Relaxed crystal structures

LiLa3Rh8 (R3m), relaxed in r2SCAN:
{"group": "R3m", "cell": {"a": 5.356, "c": 26.188}, "sites": [["Li", "3a", 0, 0, 0], ["La", "3a", 0, 0, 0.1227], ["La", "3a", 0, 0, 0.5077], ["La", "3a", 0, 0, 0.6372], ["Rh", "3a", 0, 0, 0.3187], ["Rh", "3a", 0, 0, 0.819], ["Rh", "9b", 0.166, 0.834, 0.4011], ["Rh", "9b", 0.1659, 0.8341, 0.9034]]}

LiMnRh4Al6 (P-3m1), relaxed in r2SCAN:
{"group": "P-3m1", "cell": {"a": 4.223, "c": 10.421}, "sites": [["Li", "1a", 0, 0, 0], ["Mn", "1b", 0, 0, 0.5], ["Rh", "2d", "1/3", "2/3", 0.1674], ["Rh", "2d", "1/3", "2/3", 0.6583], ["Al", "2c", 0, 0, 0.2447], ["Al", "2d", "1/3", "2/3", 0.4105], ["Al", "2d", "1/3", "2/3", 0.917]]}

LiFeRh4Al6 (P-3m1), relaxed in r2SCAN:
{"group": "P-3m1", "cell": {"a": 4.196, "c": 10.356}, "sites": [["Li", "1a", 0, 0, 0], ["Fe", "1b", 0, 0, 0.5], ["Rh", "2d", "1/3", "2/3", 0.1682], ["Rh", "2d", "1/3", "2/3", 0.6623], ["Al", "2c", 0, 0, 0.2516], ["Al", "2d", "1/3", "2/3", 0.4179], ["Al", "2d", "1/3", "2/3", 0.9173]]}

LiFeRh4Ga6 (C2/m), relaxed in r2SCAN:
{"group": "C2/m", "cell": {"a": 7.435, "b": 4.16, "c": 10.429, "beta": 92.64}, "sites": [["Li", "2a", 0, 0, 0], ["Fe", "2c", 0, 0, 0.5], ["Rh", "4i", 0.327, 0, 0.8321], ["Rh", "4i", 0.3496, 0, 0.3377], ["Ga", "4i", 0.0106, 0, 0.2505], ["Ga", "4i", 0.3237, 0, 0.5818], ["Ga", "4i", 0.3366, 0, 0.081]]}

LiV3Rh4Sb4 (P-43m), relaxed in r2SCAN:
{"group": "P-43m", "cell": {"a": 6.031}, "sites": [["Li", "1a", 0, 0, 0], ["V", "3c", 0, 0.5, 0.5], ["Sb", "1b", 0.5, 0.5, 0.5], ["Sb", "3d", 0.5, 0, 0], ["Rh", "4e", 0.2616, 0.2616, 0.2616]]}

LiV3Rh4Sb3Te (P-43m), relaxed in r2SCAN:
{"group": "P-43m", "cell": {"a": 6.055}, "sites": [["Li", "1a", 0, 0, 0], ["V", "3c", 0, 0.5, 0.5], ["Te", "1b", 0.5, 0.5, 0.5], ["Sb", "3d", 0.5, 0, 0], ["Rh", "4e", 0.2623, 0.2623, 0.2623]]}

LiNb2VRh4Sb3Te (P-42m), relaxed in r2SCAN:
{"group": "P-42m", "cell": {"a": 6.185, "c": 6.061}, "sites": [["Li", "1a", 0, 0, 0], ["V", "1d", 0.5, 0.5, 0], ["Nb", "2f", 0.5, 0, 0.5], ["Te", "1c", 0, 0, 0.5], ["Sb", "1b", 0.5, 0.5, 0.5], ["Sb", "2e", 0.5, 0, 0], ["Rh", "4n", 0.2584, 0.2584, 0.2643]]}

LiTi2Fe2Rh4Ga3 (P-3m1), relaxed in PBEsol:
{"group": "P-3m1", "cell": {"a": 4.163, "c": 10.196}, "sites": [["Li", "1a", 0, 0, 0], ["Ga", "1b", 0, 0, 0.5], ["Ga", "2d", "1/3", "2/3", 0.1649], ["Ti", "2d", "1/3", "2/3", 0.656], ["Fe", "2d", "1/3", "2/3", 0.4193], ["Rh", "2d", "1/3", "2/3", 0.9144], ["Rh", "2c", 0, 0, 0.2526]]}

LiFeRh4Al6 (P4/mmm), relaxed in PBEsol:
{"group": "P4/mmm", "cell": {"a": 4.188, "c": 8.781}, "sites": [["Li", "1a", 0, 0, 0], ["Fe", "1c", 0.5, 0.5, 0], ["Rh", "2g", 0, 0, 0.329], ["Rh", "2h", 0.5, 0.5, 0.3295], ["Al", "4i", 0, 0.5, 0.1585], ["Al", "2e", 0, 0.5, 0.5]]}

LiTi2Fe2Rh4Ge3 (P-3m1), relaxed in PBEsol:
{"group": "P-3m1", "cell": {"a": 4.159, "c": 10.19}, "sites": [["Li", "1a", 0, 0, 0], ["Ge", "1b", 0, 0, 0.5], ["Ge", "2d", "1/3", "2/3", 0.1647], ["Ti", "2d", "1/3", "2/3", 0.6566], ["Fe", "2d", "1/3", "2/3", 0.4186], ["Rh", "2d", "1/3", "2/3", 0.914], ["Rh", "2c", 0, 0, 0.2541]]}

LiTi2Co2Rh4Sn3 (P-3m1), relaxed in r2SCAN:
{"group": "P-3m1", "cell": {"a": 4.376, "c": 10.703}, "sites": [["Li", "1a", 0, 0, 0], ["Sn", "1b", 0, 0, 0.5], ["Sn", "2d", "1/3", "2/3", 0.1637], ["Ti", "2d", "1/3", "2/3", 0.6621], ["Co", "2d", "1/3", "2/3", 0.4167], ["Rh", "2d", "1/3", "2/3", 0.9123], ["Rh", "2c", 0, 0, 0.2531]]}

LiTi2Fe2Rh4Sn3 (I4/mmm), relaxed in r2SCAN:
{"group": "I4/mmm", "cell": {"a": 4.361, "c": 18.731}, "sites": [["Li", "2a", 0, 0, 0], ["Sn", "2b", 0, 0, 0.5], ["Sn", "4e", 0, 0, 0.169], ["Ti", "4e", 0, 0, 0.3291], ["Fe", "4d", 0, 0.5, 0.25], ["Rh", "8g", 0, 0.5, 0.0846]]}

LiTi2Co2Rh4InSn2 (I4/mmm), relaxed in PBEsol:
{"group": "I4/mmm", "cell": {"a": 4.311, "c": 18.692}, "sites": [["Li", "2a", 0, 0, 0], ["In", "2b", 0, 0, 0.5], ["Sn", "4e", 0, 0, 0.1717], ["Ti", "4e", 0, 0, 0.332], ["Co", "4d", 0, 0.5, 0.25], ["Rh", "8g", 0, 0.5, 0.088]]}

LiV2MoRh4Sb4 (P-42m), relaxed in r2SCAN:
{"group": "P-42m", "cell": {"a": 6.061, "c": 6.086}, "sites": [["Li", "1a", 0, 0, 0], ["Mo", "1d", 0.5, 0.5, 0], ["V", "2f", 0.5, 0, 0.5], ["Sb", "1c", 0, 0, 0.5], ["Sb", "1b", 0.5, 0.5, 0.5], ["Sb", "2e", 0.5, 0, 0], ["Rh", "4n", 0.2622, 0.2622, 0.2586]]}
